Relaxed structures from a DFT study of interstitial Cl at the 1/2⟨110⟩ 60° dislocation in Cu (Fm-3m)

They can include metastable forms and reference structures, such as a clean host or a free molecule. Learned potentials proposed many of the starting structures, and made any amorphous part.

The defect in the perfect supercell (ClCu243), relaxed in PBEsol with the first 30 atoms held:
244
Lattice="19.6389 0 1.2598 10.9105 18.5157 1.2598 0 0 7.559" pbc="T T T"
Cu 8.001 2.057 1.26
Cu 5.092 4.115 1.26
Cu 9.456 4.115 1.26
Cu 7.274 4.115 2.52
Cu 4.364 6.172 2.52
Cu 21.821 6.172 2.52
Cu 18.912 8.229 2.52
Cu 8.001 2.057 3.78
Cu 5.092 4.115 3.78
Cu 9.456 4.115 3.78
Cu 16.729 8.229 3.78
Cu 21.094 8.229 3.78
Cu 18.184 10.287 3.78
Cu 7.274 4.115 5.039
Cu 4.364 6.172 5.039
Cu 21.821 6.172 5.039
Cu 18.912 8.229 5.039
Cu 8.001 2.057 6.299
Cu 5.092 4.115 6.299
Cu 9.456 4.115 6.299
Cu 16.729 8.229 6.299
Cu 21.094 8.229 6.299
Cu 18.184 10.287 6.299
Cu 7.274 4.115 7.559
Cu 4.364 6.172 7.559
Cu 21.821 6.172 7.559
Cu 18.912 8.229 7.559
Cu 16.729 8.229 8.819
Cu 21.094 8.229 8.819
Cu 18.184 10.287 8.819
Cu 2.237 0.019 1.264
Cu 6.563 0.004 1.26
Cu 10.905 0.003 1.259
Cu 15.251 0.058 1.283
Cu 3.66 2.068 1.263
Cu 12.362 2.06 1.259
Cu 16.718 2.116 1.262
Cu 13.815 4.129 1.264
Cu 6.546 6.157 1.26
Cu 10.914 6.158 1.262
Cu 15.273 6.185 1.262
Cu 8.002 8.193 1.259
Cu 12.37 8.214 1.264
Cu 9.466 10.228 1.264
Cu 13.824 10.284 1.259
Cu 10.936 12.284 1.284
Cu 12.434 14.4 1.282
Cu 4.395 0.006 2.522
Cu 8.731 0.003 2.518
Cu 13.067 0.017 2.52
Cu 1.454 2.057 2.513
Cu 5.829 2.061 2.522
Cu 10.179 2.061 2.518
Cu 14.535 2.088 2.526
Cu 18.91 2.117 2.524
Cu 2.909 4.114 2.519
Cu 11.636 4.111 2.519
Cu 15.995 4.146 2.524
Cu 20.369 4.139 2.522
Cu 8.73 6.156 2.521
Cu 13.093 6.171 2.52
Cu 17.455 6.188 2.521
Cu 5.816 8.203 2.523
Cu 10.191 8.197 2.524
Cu 14.548 8.232 2.518
Cu 23.257 8.203 2.519
Cu 7.272 10.226 2.526
Cu 24.672 10.202 2.519
Cu 11.652 10.254 2.526
Cu 16.007 10.283 2.517
Cu 20.353 10.281 2.521
Cu 26.042 12.139 2.495
Cu 13.118 12.327 2.521
Cu 17.455 12.341 2.518
Cu 21.786 12.334 2.521
Cu 10.215 14.379 2.538
Cu 14.581 14.399 2.526
Cu 18.906 14.399 2.523
Cu 23.217 14.39 2.524
Cu 16.029 16.461 2.523
Cu 20.355 16.461 2.523
Cu 24.665 16.459 2.545
Cu 17.391 0.142 2.59
Cu 8.788 12.206 2.587
Cu 11.786 16.446 2.584
Cu 27.323 13.97 2.8
Cu 29.396 16.902 2.8
Cu 2.196 0.004 3.768
Cu 6.565 0.003 3.78
Cu 10.894 0.008 3.777
Cu 15.237 0.031 3.784
Cu 3.642 2.06 3.776
Cu 12.352 2.069 3.777
Cu 16.705 2.126 3.808
Cu 13.812 4.132 3.78
Cu 18.181 4.146 3.784
Cu 6.546 6.162 3.781
Cu 10.916 6.154 3.78
Cu 15.27 6.19 3.779
Cu 19.64 6.182 3.781
Cu 8.004 8.199 3.783
Cu 12.374 8.209 3.78
Cu 9.48 10.22 3.806
Cu 13.833 10.274 3.777
Cu 22.526 10.275 3.784
Cu 10.948 12.312 3.783
Cu 15.292 12.335 3.777
Cu 19.621 12.34 3.781
Cu 23.947 12.324 3.787
Cu 12.408 14.377 3.781
Cu 16.747 14.4 3.78
Cu 21.067 14.398 3.785
Cu 13.888 16.457 3.805
Cu 18.192 16.461 3.78
Cu 22.515 16.461 3.788
Cu 26.88 16.476 3.797
Cu 25.303 14.415 3.85
Cu 0.026 0.035 5.034
Cu 4.392 0.006 5.031
Cu 8.732 0.003 5.041
Cu 13.061 0.022 5.031
Cu 1.464 2.07 5.037
Cu 5.828 2.061 5.037
Cu 10.18 2.059 5.041
Cu 14.524 2.102 5.036
Cu 18.911 2.071 5.028
Cu 2.912 4.117 5.038
Cu 11.637 4.112 5.042
Cu 20.366 4.121 5.036
Cu 15.988 4.157 5.046
Cu 8.731 6.155 5.04
Cu 13.093 6.172 5.043
Cu 17.454 6.189 5.04
Cu 5.819 8.224 5.037
Cu 10.196 8.188 5.046
Cu 14.549 8.232 5.041
Cu 23.277 8.231 5.04
Cu 11.661 10.24 5.034
Cu 7.276 10.274 5.03
Cu 16.005 10.284 5.041
Cu 20.358 10.283 5.041
Cu 24.732 10.289 5.035
Cu 13.126 12.322 5.03
Cu 17.454 12.341 5.042
Cu 21.79 12.338 5.044
Cu 26.191 12.353 5.009
Cu 10.219 14.377 5.019
Cu 14.596 14.394 5.032
Cu 18.905 14.399 5.042
Cu 16.039 16.46 5.046
Cu 20.35 16.46 5.04
Cu 24.689 16.483 5.046
Cu 30.543 18.509 5.006
Cu 17.435 0.049 5.058
Cu 8.751 12.295 5.058
Cu 23.206 14.402 5.069
Cu 27.642 14.406 5.094
Cu 11.691 16.453 5.054
Cu 29.094 16.454 5.094
Cu 2.242 0.024 6.285
Cu 6.561 0.005 6.298
Cu 10.904 0.003 6.302
Cu 15.235 0.094 6.261
Cu 3.663 2.07 6.294
Cu 12.36 2.062 6.302
Cu 16.719 2.111 6.302
Cu 13.812 4.132 6.304
Cu 18.181 4.141 6.292
Cu 6.545 6.163 6.297
Cu 10.915 6.153 6.303
Cu 15.269 6.191 6.303
Cu 19.639 6.181 6.296
Cu 8.005 8.203 6.292
Cu 12.373 8.211 6.304
Cu 9.466 10.233 6.303
Cu 13.825 10.282 6.302
Cu 22.544 10.285 6.298
Cu 10.95 12.242 6.258
Cu 15.281 12.341 6.302
Cu 19.622 12.34 6.301
Cu 23.989 12.342 6.291
Cu 12.475 14.398 6.257
Cu 16.745 14.399 6.302
Cu 21.056 14.4 6.309
Cu 25.406 14.407 6.318
Cu 13.871 16.467 6.303
Cu 18.195 16.46 6.302
Cu 22.501 16.466 6.295
Cu 26.88 16.484 6.281
Cu 0.144 0.204 7.531
Cu 18.915 2.122 7.545
Cu 7.271 10.224 7.547
Cu 10.465 14.208 7.451
Cu 27.569 14.299 7.465
Cu 24.627 16.463 7.522
Cu 29.171 16.56 7.465
Cu 4.398 0.01 7.559
Cu 8.732 0.003 7.559
Cu 13.084 0.005 7.56
Cu 17.458 0.084 7.573
Cu 1.514 2.141 7.556
Cu 5.832 2.062 7.559
Cu 10.18 2.059 7.559
Cu 14.535 2.093 7.564
Cu 2.928 4.141 7.559
Cu 11.637 4.109 7.563
Cu 15.995 4.147 7.56
Cu 20.37 4.143 7.554
Cu 8.729 6.158 7.558
Cu 13.093 6.172 7.563
Cu 17.456 6.186 7.557
Cu 5.816 8.202 7.555
Cu 10.189 8.196 7.561
Cu 14.548 8.234 7.561
Cu 23.274 8.226 7.558
Cu 11.65 10.249 7.565
Cu 16.006 10.284 7.559
Cu 20.357 10.283 7.557
Cu 24.722 10.274 7.559
Cu 8.728 12.263 7.575
Cu 13.101 12.338 7.559
Cu 17.452 12.341 7.561
Cu 21.795 12.338 7.553
Cu 26.16 12.31 7.557
Cu 14.587 14.402 7.562
Cu 18.899 14.399 7.564
Cu 23.225 14.393 7.565
Cu 11.714 16.485 7.573
Cu 16.033 16.464 7.561
Cu 20.352 16.459 7.564
Cu 26.644 16.644 8.724
Cu 18.182 4.151 8.817
Cu 19.64 6.186 8.819
Cu 22.523 10.274 8.816
Cu 15.28 12.341 8.818
Cu 19.624 12.34 8.817
Cu 23.944 12.32 8.809
Cu 16.741 14.4 8.823
Cu 21.064 14.396 8.822
Cu 25.381 14.375 8.837
Cu 13.877 16.469 8.82
Cu 18.192 16.461 8.822
Cu 22.512 16.458 8.826
Cl 28.38 15.421 9.261

The defect in the perfect supercell (ClCu243), relaxed in PBEsol with the first 33 atoms held:
244
Lattice="19.6389 0 1.2598 10.9105 18.5157 1.2598 0 0 7.559" pbc="T T T"
Cu 9.456 4.115 1.26
Cu 6.546 6.172 1.26
Cu 15.275 6.172 1.26
Cu 10.183 2.057 2.52
Cu 7.274 4.115 2.52
Cu 11.638 4.115 2.52
Cu 4.364 6.172 2.52
Cu 18.912 8.229 2.52
Cu 23.276 8.229 2.52
Cu 20.366 10.287 2.52
Cu 9.456 4.115 3.78
Cu 6.546 6.172 3.78
Cu 15.275 6.172 3.78
Cu 21.094 8.229 3.78
Cu 10.183 2.057 5.039
Cu 7.274 4.115 5.039
Cu 11.638 4.115 5.039
Cu 4.364 6.172 5.039
Cu 18.912 8.229 5.039
Cu 23.276 8.229 5.039
Cu 20.366 10.287 5.039
Cu 9.456 4.115 6.299
Cu 6.546 6.172 6.299
Cu 15.275 6.172 6.299
Cu 21.094 8.229 6.299
Cu 10.183 2.057 7.559
Cu 7.274 4.115 7.559
Cu 11.638 4.115 7.559
Cu 4.364 6.172 7.559
Cu 18.912 8.229 7.559
Cu 23.276 8.229 7.559
Cu 20.366 10.287 7.559
Cu 21.094 8.229 8.819
Cu 2.326 0.205 1.23
Cu 9.454 10.223 1.248
Cu 6.581 0.01 1.259
Cu 10.914 0.003 1.259
Cu 15.267 0.004 1.257
Cu 19.641 0.082 1.273
Cu 3.696 2.141 1.256
Cu 8.014 2.062 1.26
Cu 12.362 2.059 1.259
Cu 16.716 2.095 1.262
Cu 5.11 4.141 1.259
Cu 13.819 4.109 1.262
Cu 10.912 6.158 1.258
Cu 7.998 8.202 1.255
Cu 12.372 8.196 1.261
Cu 13.832 10.252 1.267
Cu 10.911 12.261 1.275
Cl 10.888 15.451 1.702
Cu 28.803 16.658 2.412
Cu 4.42 0.019 2.523
Cu 8.745 0.004 2.519
Cu 13.087 0.003 2.516
Cu 17.432 0.062 2.541
Cu 1.453 2.116 2.523
Cu 5.842 2.068 2.522
Cu 14.544 2.06 2.516
Cu 18.901 2.115 2.52
Cu 2.912 4.139 2.522
Cu 15.997 4.13 2.521
Cu 20.364 4.15 2.517
Cu 8.728 6.157 2.52
Cu 13.096 6.158 2.521
Cu 17.454 6.186 2.52
Cu 21.822 6.186 2.519
Cu 5.801 8.203 2.519
Cu 10.185 8.193 2.519
Cu 14.553 8.214 2.523
Cu 7.215 10.202 2.519
Cu 11.648 10.227 2.523
Cu 16.006 10.283 2.52
Cu 24.705 10.274 2.516
Cu 8.585 12.139 2.496
Cu 13.116 12.288 2.544
Cu 17.462 12.341 2.52
Cu 21.806 12.34 2.518
Cu 26.127 12.32 2.509
Cu 14.61 14.399 2.542
Cu 18.922 14.4 2.524
Cu 23.245 14.396 2.522
Cu 27.565 14.374 2.537
Cu 16.061 16.468 2.521
Cu 20.373 16.461 2.523
Cu 24.691 16.457 2.525
Cu 9.883 13.96 2.797
Cu 11.956 16.892 2.802
Cu 6.578 0.006 3.781
Cu 10.913 0.003 3.776
Cu 15.248 0.017 3.777
Cu 19.576 0.136 3.845
Cu 3.636 2.056 3.772
Cu 8.011 2.061 3.781
Cu 12.361 2.061 3.776
Cu 16.716 2.09 3.783
Cu 5.091 4.114 3.779
Cu 13.818 4.111 3.777
Cu 18.177 4.146 3.782
Cu 10.912 6.156 3.78
Cu 19.637 6.187 3.78
Cu 7.998 8.203 3.783
Cu 12.374 8.197 3.783
Cu 16.731 8.232 3.778
Cu 9.454 10.225 3.786
Cu 13.833 10.256 3.786
Cu 18.188 10.283 3.778
Cu 22.536 10.282 3.78
Cu 15.299 12.328 3.782
Cu 19.637 12.341 3.779
Cu 23.968 12.334 3.78
Cu 12.397 14.379 3.8
Cu 16.761 14.399 3.787
Cu 21.087 14.399 3.783
Cu 25.4 14.39 3.783
Cu 13.976 16.444 3.849
Cu 18.211 16.461 3.782
Cu 22.535 16.46 3.782
Cu 26.841 16.458 3.804
Cu 10.973 12.2 3.85
Cu 4.379 0.003 5.027
Cu 8.747 0.003 5.039
Cu 13.075 0.009 5.035
Cu 17.419 0.031 5.038
Cu 1.455 2.07 5.027
Cu 5.824 2.06 5.035
Cu 14.533 2.07 5.035
Cu 2.91 4.12 5.036
Cu 15.994 4.134 5.037
Cu 20.363 4.144 5.043
Cu 8.728 6.162 5.041
Cu 13.098 6.154 5.038
Cu 17.453 6.19 5.038
Cu 21.822 6.182 5.041
Cu 5.82 8.231 5.04
Cu 10.187 8.198 5.043
Cu 14.555 8.212 5.04
Cu 7.275 10.288 5.035
Cu 16.015 10.274 5.039
Cu 24.708 10.275 5.043
Cu 13.131 12.313 5.047
Cu 17.473 12.335 5.038
Cu 21.803 12.34 5.041
Cu 26.13 12.324 5.046
Cu 8.735 12.351 5.009
Cu 14.589 14.376 5.046
Cu 18.926 14.4 5.041
Cu 23.249 14.398 5.044
Cu 20.373 16.46 5.039
Cu 24.695 16.461 5.046
Cu 13.087 18.507 5.005
Cu 18.888 2.123 5.065
Cu 11.663 10.218 5.067
Cu 10.185 14.405 5.092
Cu 27.493 14.412 5.105
Cu 11.637 16.453 5.094
Cu 16.073 16.457 5.067
Cu 29.062 16.476 5.053
Cu 2.209 0.035 6.293
Cu 6.574 0.006 6.291
Cu 10.914 0.003 6.3
Cu 15.241 0.022 6.286
Cu 19.618 0.047 6.316
Cu 3.646 2.07 6.296
Cu 8.01 2.061 6.296
Cu 12.361 2.059 6.3
Cu 16.705 2.105 6.291
Cu 5.094 4.117 6.297
Cu 13.819 4.112 6.3
Cu 18.171 4.157 6.304
Cu 10.914 6.155 6.299
Cu 19.637 6.189 6.299
Cu 8.001 8.224 6.297
Cu 12.379 8.187 6.305
Cu 16.731 8.232 6.3
Cu 13.842 10.244 6.297
Cu 9.458 10.273 6.289
Cu 18.187 10.284 6.301
Cu 22.54 10.283 6.301
Cu 10.933 12.293 6.318
Cu 15.307 12.323 6.294
Cu 19.636 12.34 6.302
Cu 23.973 12.338 6.304
Cu 12.4 14.377 6.282
Cu 16.774 14.393 6.295
Cu 21.086 14.399 6.301
Cu 25.391 14.402 6.326
Cu 13.876 16.453 6.315
Cu 18.221 16.459 6.306
Cu 22.529 16.459 6.299
Cu 26.87 16.482 6.301
Cu 4.425 0.023 7.545
Cu 17.415 0.103 7.512
Cu 1.459 2.122 7.543
Cu 13.129 12.251 7.526
Cu 10.117 14.296 7.465
Cu 14.647 14.396 7.525
Cu 24.679 16.465 7.55
Cu 29.061 16.484 7.536
Cu 11.718 16.556 7.465
Cu 8.743 0.005 7.557
Cu 13.086 0.002 7.56
Cu 5.845 2.07 7.554
Cu 14.542 2.062 7.559
Cu 18.902 2.111 7.56
Cu 2.914 4.143 7.554
Cu 15.994 4.133 7.561
Cu 20.364 4.141 7.551
Cu 8.728 6.163 7.556
Cu 13.098 6.153 7.562
Cu 17.452 6.191 7.561
Cu 21.821 6.181 7.556
Cu 5.817 8.226 7.558
Cu 10.187 8.203 7.552
Cu 14.555 8.212 7.563
Cu 11.649 10.233 7.564
Cu 7.265 10.274 7.559
Cu 16.008 10.282 7.563
Cu 24.726 10.285 7.557
Cu 8.704 12.31 7.557
Cu 17.463 12.34 7.564
Cu 21.804 12.34 7.561
Cu 26.172 12.342 7.55
Cu 18.926 14.398 7.563
Cu 23.238 14.4 7.567
Cu 27.59 14.406 7.577
Cu 16.053 16.466 7.563
Cu 20.375 16.46 7.562
Cu 12.624 14.222 8.723
Cu 18.178 4.147 8.819
Cu 19.638 6.186 8.817
Cu 16.731 8.234 8.821
Cu 18.188 10.284 8.82
Cu 22.539 10.283 8.817
Cu 15.284 12.337 8.821
Cu 19.634 12.341 8.822
Cu 23.977 12.337 8.813
Cu 16.767 14.401 8.824
Cu 21.081 14.398 8.824
Cu 25.407 14.392 8.823
Cu 13.898 16.484 8.833
Cu 18.214 16.463 8.82
Cu 22.533 16.459 8.823
Cu 26.799 16.461 8.773
